Relaxed structures: Rb4GeS4

Biaxial strain was applied to Rb4GeS4 in the (001) plane. Positive strain is tensile. Indices refer to the conventional cell of the ordered crystal (P-43m). The atoms and the rest of the lattice relaxed, so that the only stress is the imposed one.

Rb4GeS4 (P-43m), -1.5% biaxial strain in the (001) plane, relaxed in PBEsol (VASP):
{"group": "P-42m", "cell": {"a": 6.464, "c": 6.617}, "sites": [["Ge", "1b", 0.5, 0.5, 0.5], ["Rb", "4n", 0.2124, 0.2124, 0.2139], ["S", "4n", 0.3, 0.3, 0.6964]]}

Rb4GeS4 (P-43m), -3% biaxial strain in the (001) plane, relaxed in PBEsol (VASP):
{"group": "P-42m", "cell": {"a": 6.365, "c": 6.678}, "sites": [["Ge", "1b", 0.5, 0.5, 0.5], ["Rb", "4n", 0.2112, 0.2112, 0.2129], ["S", "4n", 0.2977, 0.2977, 0.6949]]}

Rb4GeS4 (P-43m), -4.5% biaxial strain in the (001) plane, relaxed in PBEsol (VASP):
{"group": "P-42m", "cell": {"a": 6.267, "c": 6.751}, "sites": [["Ge", "1b", 0.5, 0.5, 0.5], ["Rb", "4n", 0.2106, 0.2106, 0.211], ["S", "4n", 0.2953, 0.2953, 0.6929]]}

Rb4GeS4 (P-43m), -4.5% biaxial strain in the (001) plane, other dimensions held, relaxed in PBEsol (VASP):
{"group": "P-42m", "cell": {"a": 6.267, "c": 6.562}, "sites": [["Ge", "1b", 0.5, 0.5, 0.5], ["Rb", "4n", 0.2099, 0.2099, 0.2079], ["S", "4n", 0.2952, 0.2952, 0.6972]]}
